Relaxed surfaces of Bi4Ge3O12 (I-43d)

Miller indices refer to the conventional cell with roughly a = 10.5 Å. A slab's termination, or an adsorbate's site, needn't be the most stable one. Unless it was free, the lattice is the bulk crystal's, which may come from another functional.

A (211) slab (24 Bi, 18 Ge and 72 O atoms), relaxed in r2SCAN+rVV10 with the first 46 atoms held:
114
Lattice="9.0644 0 0 0 14.8021 0 0 0 27.4117" pbc="T T F"
Bi 7.044 0 11.503
Bi 2.511 7.401 11.503
Bi 8.554 9.852 11.476
Bi 4.022 12.351 11.476
O 4.632 8.853 11.636
O 0.1 13.35 11.636
O 2.927 2.09 11.735
O 7.459 5.311 11.735
Bi 1.53 3.701 12.197
Bi 6.062 3.701 12.197
O 7.653 8.039 12.289
O 3.121 14.164 12.289
O 5.481 1.205 12.432
O 0.948 6.196 12.432
Ge 3.777 0.925 12.731
Ge 8.309 6.476 12.731
O 1.61 9.011 12.666
O 6.143 13.192 12.666
O 6.6 10.463 13.034
O 2.067 11.74 13.034
O 8.11 0.405 13.362
O 3.578 6.996 13.362
Bi 5.533 8.65 13.612
Bi 1.001 13.553 13.612
O 7.459 3.295 13.822
O 2.927 4.106 13.822
Ge 2.266 10.176 13.799
Ge 6.798 12.027 13.799
O 0.948 2.249 14.24
O 5.481 5.152 14.24
O 3.97 10.058 14.191
O 8.502 12.145 14.191
Ge 8.309 1.85 14.333
Ge 3.777 5.551 14.333
O 3.578 1.044 14.468
O 8.11 6.357 14.468
O 1.417 9.897 15.306
O 5.949 12.307 15.306
Bi 2.511 2.451 15.749
Bi 7.044 4.95 15.749
Bi 5.533 0 15.776
Bi 1.001 7.401 15.776
O 7.653 1.452 15.909
O 3.121 5.949 15.909
O 5.949 9.491 16.008
O 1.417 12.712 16.008
Bi 8.212 0.181 7.339
Bi 3.68 7.22 7.339
O 8.832 9.856 7.428
O 4.3 12.347 7.428
O 2.143 8.56 7.739
O 6.675 13.643 7.739
O 4.054 0.388 7.838
O 8.586 7.013 7.838
Bi 7.244 10.995 8.122
Bi 2.712 11.208 8.122
Ge 0.407 8.407 8.246
Ge 4.939 13.796 8.246
O 7.421 1.68 8.42
O 2.889 5.721 8.42
O 4.99 7.891 8.84
O 0.458 14.312 8.84
O 3.659 2.987 8.885
O 8.191 4.414 8.885
Bi 2.736 1.279 9.538
Ge 8.284 2.799 9.504
Ge 3.752 4.602 9.504
Bi 7.268 6.122 9.538
O 4.098 10.518 9.509
O 8.631 11.685 9.509
O 0.918 2.433 9.591
O 5.451 4.968 9.591
O 6.787 9.757 9.862
O 2.254 12.446 9.862
O 0.52 8.638 9.997
Ge 5.112 9.183 10.021
Ge 0.58 13.021 10.021
O 5.052 13.565 9.997
O 7.543 2.481 11.053
O 3.011 4.92 11.053
Bi 4.44 11.076 16.417
Bi 8.972 11.127 16.417
O 8.461 8.661 16.473
O 3.929 13.542 16.473
O 0.431 3.183 16.631
O 4.964 4.218 16.631
O 1.665 0.633 16.694
O 6.197 6.768 16.694
O 4.544 1.509 17.044
O 0.012 5.892 17.044
Ge 6.831 8.356 17.061
Ge 2.299 13.847 17.061
O 1.971 7.859 17.728
O 6.504 14.344 17.728
Ge 5.23 2.913 17.865
Ge 0.698 4.488 17.865
O 1.364 10.713 17.936
O 5.896 11.49 17.936
Bi 8.592 1.758 18.005
O 6.943 2.98 17.951
O 2.41 4.421 17.951
Bi 4.06 5.643 18.005
O 4.014 9.693 18.283
O 8.546 12.51 18.283
Ge 2.302 9.311 18.602
Ge 6.834 12.892 18.602
O 6.811 8.866 18.741
O 2.279 13.337 18.741
O 0.076 3.588 19.198
O 4.608 3.813 19.198
Bi 5.593 10.268 19.725
Bi 1.061 11.935 19.725
O 2.03 9.883 20.219
O 6.563 12.32 20.219
